Relaxed structures from a DFT study of N on C's site at the C core of the basal 30° Shockley partial in SiC (P63mc)

They can include metastable forms and reference structures, such as a clean host or a free molecule. Learned potentials proposed many of the starting structures, and made any amorphous part.

The defect in the dipole's cell (C447NSi448, net moment 1 μB), relaxed in r2SCAN:
896
Lattice="19.1785 -20.1684 -0.681 18.2296 20.1684 0.7312 0 0 12.3107" pbc="T T T"
Si 20.816 -2.199 0.129
C 15.371 -0.331 0.066
Si 11.823 0.275 0.07
C 17.271 -17.957 0.192
Si 20.839 -17.334 0.196
C 20.89 -15.443 0.25
C 20.896 -5.353 0.24
Si 19.105 -4.728 0.226
C 19.05 -2.834 0.153
C 24.432 -2.8 0.183
Si 15.48 -2.22 0.183
Si 26.208 -2.137 0.195
C 15.553 -15.434 0.285
Si 19.115 -14.809 0.26
C 19.142 -12.914 0.29
C 24.5 -12.924 0.315
Si 15.585 -12.287 0.323
Si 20.926 -12.29 0.291
C 15.592 -10.402 0.322
C 20.933 -10.398 0.301
Si 17.369 -9.771 0.301
Si 22.714 -9.762 0.323
C 17.361 -7.878 0.282
C 22.706 -7.861 0.316
Si 15.581 -7.259 0.297
Si 20.918 -7.244 0.282
C 15.558 -5.373 0.267
Si 13.777 -4.751 0.307
Si 24.473 -4.696 0.277
C 13.727 -2.858 0.264
C 13.806 -12.903 0.363
C 10.258 -10.388 0.426
C 26.288 -10.403 0.384
Si 12.037 -9.771 0.374
C 12.033 -7.888 0.354
Si 10.256 -7.275 0.414
Si 26.285 -7.211 0.391
C 10.253 -5.398 0.421
C 26.281 -5.299 0.358
Si 10.234 -2.327 0.439
C 10.237 -0.504 0.442
Si 28.071 -9.768 0.451
C 28.067 -7.856 0.477
Si 8.476 -4.785 0.508
Si 29.895 -4.699 0.543
C 31.673 -5.351 0.597
C 8.477 -2.914 0.566
C 29.94 -2.801 0.603
C 3.227 -2.842 0.668
Si 5.009 -2.22 0.654
Si 31.754 -2.192 0.69
C 5.101 -0.326 0.743
C 31.88 -0.297 0.837
Si 3.341 0.312 0.773
Si 8.637 0.274 0.759
Si 35.422 0.321 0.839
Si 30.142 0.345 0.91
C 3.432 2.201 0.875
C 8.827 2.141 1.015
C 30.202 2.243 1.025
Si 7.042 2.802 0.951
Si 33.74 2.845 0.962
C 7.084 4.694 1.001
Si 5.301 5.342 0.968
Si 7.111 7.861 1.041
Si 28.48 2.972 1.141
Si 10.695 5.294 1.124
Si 32.018 5.375 1.069
C 10.689 7.21 1.124
C 28.491 4.828 1.162
Si 26.71 5.422 1.239
C 26.709 7.299 1.231
Si 12.472 7.851 1.204
Si 28.488 7.906 1.171
C 12.465 9.752 1.215
Si 24.927 10.402 1.227
C 24.931 12.285 1.222
Si 12.473 12.923 1.248
C 24.998 2.253 1.314
C 12.495 4.68 1.256
C 23.182 4.754 1.32
Si 16.076 5.348 1.324
Si 21.404 5.373 1.34
C 16.052 7.245 1.281
C 21.384 7.265 1.308
Si 17.828 7.875 1.302
Si 23.154 7.898 1.283
C 17.818 9.765 1.292
C 23.15 9.778 1.266
Si 14.249 10.389 1.261
Si 19.597 10.399 1.292
C 14.253 12.29 1.282
C 19.604 12.293 1.3
Si 17.828 12.915 1.309
Si 23.16 12.911 1.27
C 17.854 14.805 1.341
C 23.178 14.795 1.301
Si 16.082 15.438 1.34
Si 21.413 15.433 1.339
Si 25.072 0.353 1.435
C 14.338 2.187 1.419
C 19.704 2.216 1.424
Si 12.519 2.782 1.351
Si 17.915 2.836 1.422
Si 23.223 2.865 1.369
C 17.864 4.725 1.355
C 16.134 17.334 1.401
Si 17.924 17.964 1.419
C 23.341 -0.297 1.523
Si 19.802 0.32 1.527
C 18.004 19.859 1.497
C 18.051 -0.322 1.563
Si 14.461 0.295 1.597
C 19.933 -17.959 1.721
Si 18.168 -17.329 1.74
C 16.39 -2.846 1.722
C 21.729 -2.822 1.691
Si 18.147 -2.21 1.678
Si 23.5 -2.181 1.686
C 12.695 -0.359 1.697
C 18.216 -15.439 1.793
Si 16.447 -14.805 1.823
Si 21.791 -14.813 1.799
C 21.818 -12.914 1.829
Si 18.252 -12.29 1.834
C 18.26 -10.402 1.838
Si 20.039 -9.768 1.837
C 14.698 -7.885 1.845
C 20.031 -7.871 1.823
Si 18.248 -7.253 1.814
C 18.225 -5.365 1.776
C 23.582 -5.334 1.818
Si 16.44 -4.739 1.788
Si 21.782 -4.718 1.773
C 27.207 -2.721 1.815
Si 12.835 -2.243 1.811
C 16.471 -12.912 1.853
Si 12.924 -12.275 1.913
Si 23.605 -12.292 1.852
C 12.928 -10.397 1.904
C 23.61 -10.395 1.869
Si 14.704 -9.773 1.866
Si 25.394 -9.759 1.914
C 25.388 -7.847 1.919
Si 12.919 -7.272 1.882
Si 23.598 -7.23 1.86
C 12.904 -5.391 1.866
Si 27.191 -4.654 1.903
Si 9.365 -9.772 1.973
C 9.364 -7.895 1.959
Si 7.589 -7.277 2.024
Si 28.966 -7.224 2.034
Si 11.126 -4.782 1.959
C 11.094 -2.889 1.99
C 7.595 -5.404 2.052
C 28.976 -5.318 2.051
Si 5.836 -4.751 2.111
Si 7.644 -2.255 2.141
Si 29.052 -2.159 2.144
Si 32.582 -4.722 2.16
C 5.866 -2.859 2.176
C 32.633 -2.825 2.228
Si 2.351 -2.208 2.218
Si 34.432 -2.201 2.267
C 7.743 -0.36 2.267
C 2.428 -0.313 2.292
Si 0.671 0.319 2.316
Si 5.989 0.295 2.309
Si 27.635 0.55 2.347
C 34.521 -0.306 2.366
Si 32.763 0.33 2.402
Si 4.338 2.826 2.436
C 29.274 -0.293 2.455
C 6.112 2.183 2.454
C 32.846 2.22 2.496
C 4.391 4.718 2.49
Si 9.775 2.735 2.63
Si 31.093 2.862 2.566
C 9.79 4.65 2.631
C 31.125 4.751 2.614
Si 7.999 5.313 2.563
C 8.007 7.224 2.586
C 27.62 2.369 2.704
Si 29.37 5.419 2.693
C 29.377 7.296 2.702
Si 9.793 7.85 2.653
C 9.787 9.755 2.679
Si 11.57 10.392 2.745
Si 25.851 2.918 2.823
C 25.827 4.792 2.797
Si 13.394 5.327 2.796
Si 24.054 5.398 2.843
C 13.375 7.23 2.758
C 18.721 7.255 2.848
C 24.043 7.283 2.82
Si 15.154 7.865 2.809
Si 20.493 7.885 2.845
Si 25.818 7.905 2.776
C 15.144 9.758 2.806
C 20.486 9.771 2.829
C 25.816 9.78 2.758
Si 16.926 10.394 2.828
Si 22.263 10.403 2.809
C 11.57 12.3 2.772
C 16.932 12.291 2.843
C 22.269 12.292 2.811
Si 15.153 12.915 2.831
Si 20.496 12.915 2.84
C 11.601 2.131 2.89
C 22.355 2.23 2.927
Si 15.239 2.823 2.945
Si 20.576 2.848 2.949
C 15.191 4.713 2.864
C 20.527 4.736 2.891
Si 18.745 5.36 2.886
C 15.179 14.808 2.863
C 20.518 14.802 2.871
Si 18.75 15.436 2.889
C 18.797 17.331 2.947
C 26.053 -0.247 2.988
Si 22.444 0.336 3.042
C 17.038 2.206 2.971
C 15.414 -0.336 3.126
C 20.697 -0.311 3.086
Si 17.154 0.31 3.084
C 19.05 -2.834 3.232
Si 20.814 -2.199 3.208
C 17.271 -17.956 3.269
Si 20.833 -17.331 3.274
C 20.886 -15.44 3.328
Si 19.113 -14.808 3.338
C 15.568 -5.379 3.343
C 20.896 -5.353 3.318
Si 19.105 -4.729 3.304
C 13.754 -2.874 3.33
C 24.448 -2.787 3.259
Si 15.498 -2.224 3.254
Si 26.236 -2.117 3.279
Si 11.787 0.246 3.277
C 15.553 -15.434 3.362
C 13.807 -12.903 3.441
C 19.14 -12.913 3.368
C 24.499 -12.922 3.393
Si 15.586 -12.289 3.4
Si 20.925 -12.289 3.369
C 15.594 -10.405 3.399
C 20.932 -10.398 3.379
Si 17.37 -9.773 3.378
Si 22.714 -9.763 3.401
C 12.034 -7.896 3.432
C 17.364 -7.881 3.359
C 22.706 -7.862 3.394
Si 15.586 -7.264 3.374
Si 20.918 -7.244 3.36
C 26.283 -5.299 3.434
Si 13.789 -4.764 3.382
Si 24.479 -4.689 3.354
C 10.256 -10.389 3.504
C 26.288 -10.402 3.462
Si 12.037 -9.777 3.451
Si 28.071 -9.768 3.528
Si 10.252 -7.294 3.488
Si 26.285 -7.211 3.468
C 10.246 -5.429 3.498
C 28.067 -7.855 3.554
Si 8.477 -4.794 3.589
Si 29.894 -4.7 3.626
Si 10.232 -2.328 3.603
C 31.673 -5.351 3.675
C 8.473 -2.92 3.655
C 3.215 -2.845 3.744
C 29.936 -2.803 3.694
Si 4.991 -2.22 3.73
Si 31.749 -2.187 3.775
C 5.058 -0.325 3.814
Si 3.315 0.314 3.846
C 31.861 -0.293 3.934
Si 8.579 0.261 3.869
Si 35.424 0.321 3.916
Si 30.103 0.353 4.005
C 3.422 2.205 3.953
Si 7.031 2.805 4.03
Si 33.74 2.846 4.039
Si 5.298 5.345 4.045
C 8.807 2.139 4.095
C 30.205 2.241 4.109
C 7.08 4.697 4.079
Si 32.019 5.375 4.146
Si 7.111 7.862 4.12
C 10.212 -0.512 4.151
Si 28.474 2.928 4.228
C 28.486 4.803 4.244
Si 10.7 5.299 4.198
C 10.691 7.213 4.201
Si 28.487 7.907 4.249
C 12.502 4.686 4.326
Si 26.712 5.416 4.318
C 26.709 7.295 4.309
Si 12.473 7.852 4.282
C 12.465 9.753 4.293
C 23.149 9.777 4.343
Si 14.249 10.389 4.339
Si 24.927 10.4 4.305
C 24.929 12.281 4.302
Si 12.473 12.923 4.326
Si 23.159 12.909 4.348
C 24.997 2.262 4.388
Si 12.536 2.792 4.416
Si 23.223 2.866 4.445
C 17.864 4.725 4.433
C 23.181 4.754 4.397
Si 16.076 5.348 4.402
Si 21.404 5.373 4.417
C 16.052 7.245 4.359
C 21.383 7.265 4.386
Si 17.828 7.876 4.38
Si 23.153 7.897 4.361
C 17.818 9.765 4.369
Si 19.597 10.399 4.37
C 14.254 12.291 4.36
C 19.604 12.292 4.378
Si 17.828 12.915 4.387
C 17.854 14.805 4.418
C 23.173 14.791 4.378
Si 16.082 15.438 4.417
Si 21.409 15.431 4.416
Si 25.112 0.37 4.496
C 14.357 2.189 4.488
C 19.705 2.216 4.503
Si 17.916 2.836 4.501
C 16.134 17.333 4.478
Si 17.923 17.964 4.496
C 18.048 -0.32 4.649
C 23.361 -0.288 4.584
Si 19.8 0.32 4.61
C 18.005 19.859 4.575
C 12.849 -0.372 4.73
Si 14.539 0.295 4.65
C 19.931 -17.959 4.801
Si 18.166 -17.329 4.818
Si 21.784 -4.716 4.849
C 16.391 -2.845 4.804
C 21.733 -2.819 4.767
Si 18.148 -2.209 4.759
Si 23.505 -2.173 4.759
C 18.215 -15.439 4.872
Si 16.446 -14.805 4.902
Si 21.788 -14.81 4.877
C 16.471 -12.912 4.932
C 21.817 -12.913 4.907
Si 18.252 -12.29 4.912
Si 23.606 -12.293 4.93
C 18.26 -10.402 4.917
C 23.61 -10.396 4.947
Si 14.709 -9.779 4.943
Si 20.039 -9.768 4.916
C 14.708 -7.896 4.922
C 20.031 -7.872 4.901
Si 18.248 -7.253 4.892
Si 23.598 -7.23 4.936
C 12.931 -5.424 4.941
C 18.226 -5.365 4.855
C 23.583 -5.334 4.892
Si 16.441 -4.74 4.867
C 27.198 -2.731 4.896
Si 12.878 -2.266 4.872
Si 12.925 -12.275 4.99
C 12.929 -10.398 4.983
Si 25.394 -9.759 4.992
C 9.363 -7.896 5.042
C 25.388 -7.847 4.997
Si 12.932 -7.29 4.959
Si 11.157 -4.844 5.018
Si 27.189 -4.657 4.981
C 11.171 -3.015 5.021
Si 9.365 -9.774 5.053
Si 7.588 -7.279 5.103
Si 28.965 -7.225 5.112
C 7.59 -5.406 5.13
C 28.973 -5.321 5.13
Si 5.828 -4.756 5.187
Si 32.584 -4.724 5.237
C 5.842 -2.869 5.249
Si 7.601 -2.251 5.208
Si 29.023 -2.148 5.223
C 32.638 -2.828 5.304
Si 2.349 -2.208 5.298
Si 34.435 -2.201 5.344
C 7.608 -0.359 5.319
C 2.426 -0.312 5.378
C 34.53 -0.306 5.442
Si 0.669 0.319 5.398
Si 5.921 0.303 5.381
C 29.162 -0.262 5.516
Si 32.775 0.331 5.472
C 6.097 2.189 5.532
Si 4.33 2.833 5.514
C 32.849 2.221 5.573
Si 31.097 2.864 5.64
C 4.387 4.722 5.568
Si 8.003 5.311 5.638
Si 9.798 2.737 5.688
C 9.797 4.652 5.704
C 31.127 4.752 5.691
C 8.008 7.223 5.663
Si 9.793 7.85 5.731
C 27.591 2.373 5.778
Si 29.372 5.421 5.763
C 13.374 7.228 5.837
C 29.377 7.297 5.777
C 9.787 9.755 5.757
C 25.815 9.778 5.836
Si 11.57 10.392 5.823
C 11.57 12.3 5.85
C 10.245 -0.52 5.904
C 11.639 2.151 5.945
Si 25.837 2.929 5.898
C 15.19 4.712 5.943
C 25.821 4.799 5.876
Si 13.394 5.325 5.876
Si 24.05 5.401 5.921
C 18.721 7.255 5.926
C 24.041 7.285 5.898
Si 15.154 7.864 5.887
Si 20.494 7.884 5.923
Si 25.817 7.904 5.854
C 15.144 9.758 5.884
C 20.486 9.771 5.907
Si 16.926 10.394 5.906
Si 22.263 10.403 5.888
C 16.933 12.291 5.921
C 22.269 12.291 5.891
Si 15.154 12.915 5.909
Si 20.496 12.915 5.918
C 15.18 14.807 5.941
C 25.947 -0.284 6.045
C 22.359 2.23 6.005
Si 15.238 2.823 6.022
Si 20.578 2.847 6.027
C 20.528 4.736 5.969
Si 18.745 5.36 5.965
C 20.517 14.802 5.951
Si 18.75 15.436 5.968
C 18.795 17.331 6.026
Si 22.456 0.336 6.112
Si 27.59 0.554 6.141
C 17.037 2.206 6.051
C 15.408 -0.332 6.225
C 20.706 -0.311 6.164
Si 11.876 0.26 6.177
Si 17.151 0.311 6.176
C 17.27 -17.957 6.349
C 19.052 -2.833 6.311
C 24.431 -2.799 6.338
Si 15.499 -2.221 6.338
Si 20.817 -2.199 6.286
Si 20.834 -17.331 6.354
C 15.553 -15.434 6.441
C 20.887 -15.441 6.406
Si 19.113 -14.808 6.416
C 19.141 -12.913 6.446
Si 20.926 -12.289 6.448
C 17.364 -7.88 6.438
Si 20.919 -7.244 6.438
C 15.568 -5.378 6.423
C 20.897 -5.353 6.396
Si 19.106 -4.729 6.382
Si 24.473 -4.696 6.432
C 13.755 -2.87 6.416
Si 26.208 -2.137 6.351
C 13.806 -12.903 6.52
C 24.502 -12.927 6.47
Si 15.585 -12.289 6.48
C 15.594 -10.405 6.48
C 20.933 -10.398 6.458
C 26.288 -10.404 6.54
Si 12.037 -9.775 6.53
Si 17.37 -9.773 6.457
Si 22.714 -9.763 6.479
C 12.034 -7.895 6.51
C 22.707 -7.861 6.472
Si 15.585 -7.263 6.452
Si 26.285 -7.211 6.547
C 26.281 -5.299 6.513
Si 13.789 -4.762 6.46
Si 10.257 -2.325 6.489
C 10.257 -10.39 6.583
Si 28.071 -9.768 6.606
C 28.067 -7.856 6.632
Si 10.253 -7.289 6.571
C 10.25 -5.421 6.574
Si 8.482 -4.784 6.654
Si 29.896 -4.699 6.699
C 8.489 -2.906 6.697
C 31.674 -5.351 6.752
C 3.216 -2.845 6.824
C 29.94 -2.801 6.759
Si 4.992 -2.22 6.81
Si 31.754 -2.192 6.846
Si 8.663 0.24 6.766
C 5.058 -0.327 6.91
Si 3.317 0.314 6.937
C 31.881 -0.297 6.993
Si 35.422 0.321 6.997
C 3.423 2.204 7.033
Si 30.143 0.344 7.065
C 8.849 2.112 7.149
Si 7.05 2.785 7.097
Si 33.74 2.845 7.118
Si 5.304 5.338 7.121
C 30.203 2.243 7.18
C 7.091 4.684 7.153
Si 32.018 5.375 7.225
Si 7.112 7.86 7.197
Si 28.48 2.972 7.297
C 28.491 4.828 7.318
Si 10.699 5.297 7.276
C 10.69 7.211 7.279
Si 28.488 7.905 7.328
C 12.499 4.682 7.409
Si 26.71 5.421 7.395
C 16.052 7.245 7.437
C 26.708 7.298 7.387
Si 12.473 7.852 7.36
Si 23.154 7.897 7.439
C 12.465 9.753 7.371
C 17.818 9.765 7.447
C 23.15 9.777 7.422
Si 14.249 10.389 7.416
Si 19.597 10.399 7.448
Si 24.927 10.401 7.384
C 14.254 12.29 7.437
C 24.93 12.283 7.382
Si 12.473 12.923 7.403
Si 23.159 12.909 7.427
C 24.998 2.253 7.47
Si 12.529 2.785 7.494
Si 23.222 2.865 7.525
C 17.864 4.725 7.511
C 23.182 4.753 7.476
Si 16.076 5.348 7.48
Si 21.404 5.373 7.496
C 21.384 7.265 7.464
Si 17.828 7.875 7.458
C 19.604 12.292 7.457
Si 17.828 12.915 7.465
C 17.853 14.805 7.497
C 23.174 14.791 7.459
Si 16.082 15.438 7.496
Si 21.409 15.431 7.495
Si 25.072 0.353 7.591
C 14.345 2.189 7.567
C 19.704 2.216 7.581
Si 17.916 2.836 7.579
C 16.133 17.334 7.558
Si 17.923 17.964 7.576
C 18.053 -0.321 7.729
C 23.341 -0.297 7.68
Si 14.469 0.296 7.73
Si 19.803 0.32 7.688
C 18.003 19.859 7.657
C 21.729 -2.822 7.848
Si 18.148 -2.209 7.839
Si 23.5 -2.181 7.843
C 12.706 -0.356 7.796
C 19.933 -17.959 7.879
Si 18.168 -17.329 7.896
C 18.216 -15.439 7.95
C 18.225 -5.364 7.933
Si 16.441 -4.739 7.945
Si 21.782 -4.717 7.929
C 16.391 -2.845 7.885
Si 12.844 -2.241 7.939
Si 16.447 -14.805 7.98
Si 21.794 -14.815 7.954
C 16.471 -12.912 8.01
C 21.82 -12.916 7.984
Si 18.252 -12.29 7.99
Si 23.608 -12.296 8.007
C 18.26 -10.402 7.995
C 23.611 -10.398 8.025
Si 14.704 -9.772 8.021
Si 20.039 -9.768 7.994
C 14.698 -7.883 8
C 20.031 -7.872 7.979
Si 12.918 -7.269 8.035
Si 18.248 -7.252 7.97
Si 23.598 -7.23 8.016
C 12.904 -5.387 8.017
C 23.582 -5.334 7.973
C 27.207 -2.721 7.97
Si 12.924 -12.274 8.069
C 12.928 -10.396 8.062
Si 9.365 -9.771 8.132
Si 25.394 -9.76 8.069
C 9.364 -7.893 8.12
C 25.388 -7.848 8.075
Si 11.128 -4.769 8.086
Si 27.191 -4.654 8.058
C 11.097 -2.869 8.075
Si 7.591 -7.271 8.18
Si 28.966 -7.224 8.189
C 7.6 -5.393 8.205
C 28.976 -5.318 8.206
Si 5.838 -4.749 8.263
Si 32.582 -4.722 8.316
C 5.871 -2.858 8.321
Si 7.65 -2.248 8.268
Si 29.052 -2.159 8.299
C 32.633 -2.825 8.384
Si 2.352 -2.208 8.377
Si 34.432 -2.201 8.424
C 7.775 -0.36 8.351
Si 6.011 0.289 8.434
C 2.427 -0.313 8.461
C 34.521 -0.306 8.523
Si 0.671 0.318 8.479
Si 27.635 0.55 8.502
C 29.274 -0.293 8.61
Si 32.763 0.33 8.559
C 6.125 2.175 8.604
Si 4.346 2.821 8.588
C 4.396 4.713 8.645
C 32.845 2.22 8.652
Si 31.093 2.862 8.722
Si 8.004 5.306 8.715
C 8.008 7.219 8.741
Si 9.792 2.728 8.764
C 9.794 4.644 8.78
C 31.125 4.751 8.77
Si 29.37 5.419 8.849
Si 9.793 7.848 8.809
C 9.787 9.754 8.835
C 27.62 2.369 8.86
C 13.374 7.229 8.915
C 29.377 7.297 8.859
Si 25.818 7.905 8.932
C 25.816 9.78 8.915
Si 11.57 10.391 8.9
C 11.57 12.3 8.927
C 11.611 2.13 9.031
Si 25.851 2.919 8.979
C 15.188 4.711 9.02
C 20.526 4.736 9.047
C 25.827 4.792 8.952
Si 13.393 5.326 8.952
Si 18.744 5.36 9.043
Si 24.054 5.398 8.999
C 18.721 7.255 9.004
C 24.043 7.283 8.975
Si 15.153 7.865 8.965
Si 20.493 7.885 9
C 15.144 9.758 8.961
C 20.486 9.771 8.985
Si 16.925 10.394 8.984
Si 22.262 10.404 8.966
C 16.932 12.291 8.998
C 22.268 12.292 8.969
Si 15.153 12.915 8.986
Si 20.496 12.915 8.996
C 15.179 14.807 9.019
C 20.518 14.802 9.029
Si 18.751 15.436 9.046
C 26.054 -0.247 9.144
C 17.033 2.205 9.128
C 22.355 2.23 9.084
Si 15.234 2.821 9.1
Si 20.575 2.848 9.105
C 18.798 17.33 9.105
C 20.697 -0.311 9.245
Si 17.137 0.31 9.244
Si 22.444 0.336 9.199
C 15.383 -0.333 9.286
Si 11.785 0.247 9.317
C 17.271 -17.957 9.426
Si 20.841 -17.335 9.43
C 19.049 -2.834 9.391
C 24.448 -2.787 9.415
Si 15.484 -2.221 9.411
Si 20.813 -2.199 9.366
Si 26.236 -2.117 9.434
C 15.553 -15.434 9.518
C 20.891 -15.444 9.483
Si 19.115 -14.81 9.493
C 19.142 -12.914 9.524
C 24.503 -12.929 9.548
Si 20.927 -12.291 9.525
C 20.933 -10.399 9.535
Si 17.369 -9.771 9.534
C 17.361 -7.878 9.515
C 22.705 -7.862 9.55
Si 15.581 -7.258 9.529
Si 20.918 -7.244 9.516
C 15.56 -5.373 9.499
C 20.896 -5.353 9.475
Si 13.779 -4.751 9.536
Si 19.104 -4.728 9.461
Si 24.479 -4.689 9.509
C 13.732 -2.859 9.485
C 13.807 -12.903 9.597
Si 15.585 -12.287 9.557
C 15.592 -10.402 9.556
C 26.288 -10.404 9.617
Si 12.037 -9.77 9.607
Si 22.714 -9.764 9.556
C 12.033 -7.886 9.587
Si 10.255 -7.275 9.643
Si 26.285 -7.211 9.623
C 10.253 -5.398 9.645
C 26.283 -5.299 9.589
N 10.239 -0.509 9.606
C 10.257 -10.386 9.661
Si 28.071 -9.769 9.683
C 28.067 -7.856 9.709
Si 8.486 -4.77 9.736
Si 10.243 -2.272 9.651
C 31.673 -5.351 9.83
Si 29.894 -4.7 9.781
C 8.494 -2.884 9.789
C 29.936 -2.803 9.849
C 3.228 -2.842 9.899
Si 5.011 -2.22 9.882
Si 31.749 -2.187 9.93
Si 8.687 0.231 9.93
C 5.108 -0.326 9.968
Si 3.345 0.311 10.004
C 31.86 -0.293 10.089
Si 35.424 0.321 10.073
C 3.435 2.2 10.108
Si 30.102 0.352 10.161
C 8.854 2.103 10.233
Si 7.056 2.781 10.177
Si 33.74 2.846 10.194
C 7.094 4.68 10.232
Si 5.306 5.335 10.199
C 30.205 2.241 10.265
Si 32.019 5.375 10.302
Si 7.112 7.859 10.274
Si 28.474 2.928 10.383
C 28.486 4.804 10.399
Si 10.697 5.293 10.354
C 10.689 7.209 10.356
Si 12.472 7.85 10.438
Si 28.488 7.909 10.405
C 12.464 9.752 10.448
C 24.997 2.262 10.544
C 12.498 4.682 10.481
Si 26.712 5.416 10.473
C 16.051 7.244 10.515
C 21.384 7.266 10.541
C 26.71 7.296 10.464
Si 17.827 7.875 10.536
Si 23.154 7.898 10.516
C 17.818 9.765 10.525
C 23.151 9.778 10.499
Si 14.248 10.389 10.494
Si 19.597 10.399 10.526
Si 24.928 10.403 10.46
C 14.253 12.29 10.515
C 19.604 12.293 10.534
C 24.931 12.286 10.456
Si 12.472 12.922 10.481
Si 17.828 12.915 10.543
Si 23.16 12.912 10.503
C 23.178 14.796 10.534
C 14.344 2.189 10.645
Si 12.526 2.789 10.573
Si 23.223 2.867 10.6
C 17.862 4.724 10.589
C 23.182 4.755 10.553
Si 16.074 5.347 10.558
Si 21.404 5.374 10.573
C 17.854 14.805 10.575
Si 16.082 15.438 10.573
Si 21.414 15.433 10.571
C 16.134 17.333 10.635
C 23.362 -0.288 10.74
Si 25.112 0.37 10.651
C 19.701 2.215 10.659
Si 17.912 2.834 10.657
Si 17.924 17.964 10.653
C 18.005 19.859 10.734
C 18.036 -0.321 10.805
Si 14.479 0.295 10.807
Si 19.793 0.32 10.765
C 21.733 -2.82 10.922
Si 18.14 -2.209 10.915
Si 23.505 -2.173 10.915
C 12.742 -0.356 10.872
C 19.936 -17.961 10.955
Si 18.169 -17.33 10.973
C 18.217 -15.44 11.027
Si 21.794 -14.815 11.032
Si 18.245 -7.252 11.048
C 18.221 -5.363 11.011
C 23.583 -5.334 11.047
Si 16.434 -4.736 11.023
Si 21.784 -4.716 11.005
C 16.379 -2.842 10.961
Si 12.844 -2.242 11.029
Si 16.447 -14.805 11.057
C 16.471 -12.912 11.087
C 21.82 -12.916 11.062
Si 12.925 -12.272 11.145
Si 18.252 -12.29 11.067
Si 23.607 -12.295 11.084
C 12.928 -10.394 11.138
C 18.26 -10.401 11.072
C 23.611 -10.397 11.102
Si 14.704 -9.771 11.099
Si 20.038 -9.768 11.071
Si 25.394 -9.76 11.146
C 14.698 -7.884 11.078
C 20.029 -7.871 11.056
Si 12.921 -7.27 11.114
Si 23.598 -7.23 11.091
C 12.909 -5.391 11.096
Si 27.189 -4.658 11.136
C 27.198 -2.731 11.051
Si 9.367 -9.766 11.208
C 9.367 -7.884 11.195
C 25.389 -7.847 11.152
Si 11.134 -4.781 11.17
C 11.11 -2.907 11.17
Si 7.591 -7.27 11.255
Si 28.965 -7.226 11.267
C 7.599 -5.394 11.279
C 28.973 -5.322 11.285
Si 5.837 -4.749 11.342
Si 32.583 -4.724 11.392
C 5.868 -2.859 11.403
Si 7.642 -2.249 11.366
Si 29.023 -2.148 11.378
C 32.638 -2.828 11.459
Si 2.359 -2.208 11.452
Si 34.435 -2.201 11.5
C 7.757 -0.359 11.461
C 2.442 -0.313 11.53
Si 6.005 0.294 11.527
C 34.528 -0.306 11.597
Si 0.679 0.317 11.552
Si 32.775 0.331 11.627
C 29.162 -0.262 11.671
C 6.124 2.18 11.685
C 32.849 2.221 11.729
Si 4.346 2.823 11.667
C 4.395 4.715 11.723
Si 31.097 2.864 11.795
C 31.127 4.752 11.846
Si 8.002 5.308 11.795
C 8.008 7.22 11.819
C 27.591 2.373 11.933
Si 9.793 2.729 11.854
C 9.793 4.646 11.86
Si 29.372 5.422 11.918
C 29.378 7.298 11.932
Si 9.792 7.848 11.886
C 9.787 9.754 11.912
C 25.822 4.799 12.032
Si 13.39 5.322 12.032
C 13.372 7.226 11.992
Si 15.152 7.863 12.042
Si 25.818 7.907 12.008
C 15.143 9.757 12.039
C 25.818 9.782 11.991
Si 11.569 10.391 11.978
Si 22.263 10.404 12.043
C 11.57 12.299 12.005
C 22.27 12.293 12.045
C 11.624 2.153 12.108
Si 25.837 2.929 12.053
C 15.186 4.71 12.099
C 20.528 4.736 12.123
Si 18.745 5.36 12.12
Si 24.051 5.402 12.076
C 18.721 7.255 12.081
C 24.043 7.286 12.053
Si 20.494 7.885 12.078
C 20.487 9.771 12.062
Si 16.925 10.393 12.062
C 16.932 12.29 12.076
Si 15.153 12.914 12.064
Si 20.497 12.916 12.073
C 15.18 14.806 12.096
C 20.52 14.804 12.105
Si 18.752 15.437 12.123
C 25.947 -0.284 12.2
C 17.029 2.205 12.207
C 22.359 2.23 12.16
Si 15.229 2.82 12.181
Si 20.577 2.847 12.182
C 18.801 17.332 12.181
C 20.705 -0.311 12.316
Si 17.13 0.31 12.328
Si 22.455 0.336 12.266
Si 27.589 0.554 12.296
